Relaxed point defects in UO3 (Pm-3m)

Each is one defect in a periodic cell, named by the atoms that it adds and removes. Nearby atoms may have rearranged, and its site needn't be the most stable one. Unless it was free, the lattice is the bulk crystal's, which may come from another functional.

Sb in place of one U atom (O36SbU11, charge -1), loosely relaxed in r2SCAN:
48
Lattice="4.1403 8.2806 4.1403 4.1403 4.1403 -8.2806 -4.1403 8.2806 -4.1403" pbc="T T T"
O -0.001 12.425 -10.419
U -0.004 12.423 -8.373
Sb 4.14 4.141 -8.28
U 0.011 8.283 -8.292
O 2.079 8.269 -8.278
O 0.008 10.35 -8.309
O 2.077 12.425 -8.303
O 2.035 16.576 -8.269
O 0.023 12.416 -6.27
O -0.014 8.278 -6.218
O 4.127 8.267 -6.177
O 4.164 12.42 -6.217
O 4.136 16.575 -6.221
O 2.063 4.137 -4.156
O 0.003 10.358 -4.165
U 0.042 12.423 -4.182
O 2.13 12.428 -4.164
U -0.01 4.142 -4.13
O -0.029 6.209 -4.134
O 4.116 6.218 -4.137
O -2.14 8.284 -4.147
U -0.091 8.283 -4.144
O 2.012 8.276 -4.116
U 4.098 8.283 -4.098
O 4.138 10.345 -4.117
U 4.232 12.421 -4.137
O 6.279 12.422 -4.137
O 0.024 14.485 -4.142
O 4.168 14.495 -4.148
O 2.08 16.568 -4.123
O 0.004 4.13 -2.062
O -0.025 8.284 -2.066
O 0.013 12.435 -2.104
O 4.156 12.427 -2.062
O 4.119 8.288 -2.008
O 0.009 2.013 0.006
U 0.022 4.067 0.021
O 2.104 4.127 -0.013
O 0.011 6.172 0.012
U 0 8.281 -0.001
O 2.062 8.279 0.022
O -0.012 10.39 -0.012
O 4.133 10.356 0.029
O 2.06 12.435 -0.005
U -0.022 12.498 -0.022
O -0.01 14.552 -0.009
U 4.143 8.281 0.09
O 4.141 8.281 2.137

Sb in place of one U atom (O36SbU11, charge +1), loosely relaxed in r2SCAN:
48
Lattice="4.1403 8.2806 4.1403 4.1403 4.1403 -8.2806 -4.1403 8.2806 -4.1403" pbc="T T T"
O -0.094 12.331 -10.402
U -0.012 12.416 -8.408
O 2.078 12.404 -8.401
O 2.077 8.145 -8.273
O 0.05 10.227 -8.347
O 4.114 10.443 -8.27
U 4.127 12.397 -8.277
O 4.117 14.357 -8.296
O 1.971 16.547 -8.257
O 0.004 12.414 -6.46
O 4.161 8.25 -6.37
O 4.122 16.502 -6.389
O -0.008 8.306 -6.043
O 4.086 12.41 -6.049
O 1.98 4.207 -4.187
O 4.133 6.258 -4.198
U -0.034 8.329 -4.15
O 0.028 10.433 -4.189
U 0.012 12.449 -4.204
O 1.992 12.42 -4.165
U 4.144 16.55 -4.166
U -0.014 4.166 -4.133
O -0.143 6.207 -4.142
O 2.139 8.256 -4.113
U 4.123 8.263 -4.07
O -2.427 8.89 -4.124
O 4.136 10.254 -4.112
Sb 8.11 12.244 -4.14
U 4.145 12.411 -4.132
O 6.24 12.567 -4.134
O 0.025 14.42 -4.128
O 4.067 14.615 -4.126
O 2.107 16.607 -4.045
O -0.019 8.307 -2.263
O 4.101 12.409 -2.21
O -0.016 12.382 -1.954
O 0.019 4.129 -1.872
O 4.136 8.301 -1.813
O 0.632 1.698 0.022
U 0.035 4.091 0.023
O 2.133 4.199 -0.023
U -0.013 12.41 -0.031
O 2.161 12.352 0.006
O 0.13 14.511 -0.003
O 2.02 8.276 0.062
U 4.134 8.298 0.132
O 4.177 10.448 0.107
O 4.07 8.207 2.136

Sb in place of one U atom (O36SbU11, charge +3), loosely relaxed in r2SCAN:
48
Lattice="4.1403 8.2806 4.1403 4.1403 4.1403 -8.2806 -4.1403 8.2806 -4.1403" pbc="T T T"
O -0.091 12.365 -10.454
O 0.046 10.33 -8.389
U 0.008 12.412 -8.402
O 2.119 12.422 -8.407
O 2.004 8.179 -8.275
U 4.147 8.266 -8.269
U 4.135 12.392 -8.285
O 4.109 10.41 -8.234
O 1.919 16.511 -8.223
O 4.171 8.174 -6.408
O 0.003 12.403 -6.426
O 4.14 16.436 -6.404
O -0.015 8.378 -6.051
O 4.029 12.476 -6.06
O 1.916 4.184 -4.187
O 4.102 6.149 -4.23
O -0.114 6.255 -4.205
U -0.001 8.33 -4.15
O 4.187 10.306 -4.22
O 1.9 12.422 -4.161
U -0.013 12.461 -4.211
O 6.212 12.637 -4.17
U 4.134 16.564 -4.159
O 2.223 8.291 -4.118
O -2.431 8.878 -4.144
O 0.005 10.381 -4.106
Sb 8.037 12.175 -4.137
U 4.119 12.424 -4.15
O 0.039 14.551 -4.061
O 4.041 14.598 -4.063
O 2.172 16.647 -4.078
U 4.141 8.275 -4.048
O 0.031 8.231 -2.257
O 4.09 12.344 -2.226
O 0 4.14 -1.855
O -0.043 12.396 -1.938
O 4.128 8.324 -1.848
O 2.18 4.221 -0.055
O 0.003 10.23 -0.062
U -0.006 12.37 -0.029
O 2.23 12.376 -0.009
U 4.137 12.441 -0.02
O 0.086 14.457 0.018
O 0.762 1.624 0.145
O 1.989 8.252 0.086
U 4.13 8.305 0.138
O 4.149 10.347 0.145
O 4.134 8.255 2.208

Sb in place of one U atom (O36SbU11, charge +2, atomic moments summing to 0.8 μB), loosely relaxed in r2SCAN:
48
Lattice="4.1403 8.2806 4.1403 4.1403 4.1403 -8.2806 -4.1403 8.2806 -4.1403" pbc="T T T"
O -0.062 12.377 -10.48
O 0.026 10.251 -8.379
U -0.003 12.424 -8.411
O 2.065 12.397 -8.41
O 2.057 8.177 -8.272
U 4.142 8.28 -8.257
O 4.109 10.456 -8.266
U 4.129 12.402 -8.272
O 1.991 16.545 -8.256
O 4.157 8.227 -6.38
O -0.016 12.412 -6.44
O 4.136 16.466 -6.398
O 4.035 12.418 -6.056
O -0.002 8.319 -6.042
O 1.999 4.196 -4.214
O 4.163 6.225 -4.201
U 0.046 8.318 -4.154
O 0.022 10.412 -4.188
O 1.941 12.428 -4.173
U -0.024 12.453 -4.212
U 4.124 16.561 -4.175
U 0.004 4.155 -4.145
O -0.094 6.205 -4.145
O 2.196 8.251 -4.106
U 4.166 8.265 -4.051
O -2.451 8.966 -4.114
O 4.156 10.268 -4.126
Sb 7.994 12.147 -4.137
U 4.085 12.416 -4.134
O 6.176 12.611 -4.136
O -0.001 14.457 -4.089
O 4.041 14.63 -4.116
O 2.088 16.613 -4.041
O -0.011 8.3 -2.268
O 4.057 12.399 -2.214
O -0.015 12.353 -1.958
O 0.016 4.111 -1.862
O 4.143 8.291 -1.824
O 0.762 1.662 0.038
O 2.112 4.216 -0.022
O -0.018 10.196 -0.027
O 2.191 12.347 0.009
U 0.011 12.37 -0.038
O 0.145 14.463 -0.004
O 2.038 8.276 0.091
U 4.132 8.299 0.141
O 4.184 10.427 0.105
O 4.111 8.269 2.223
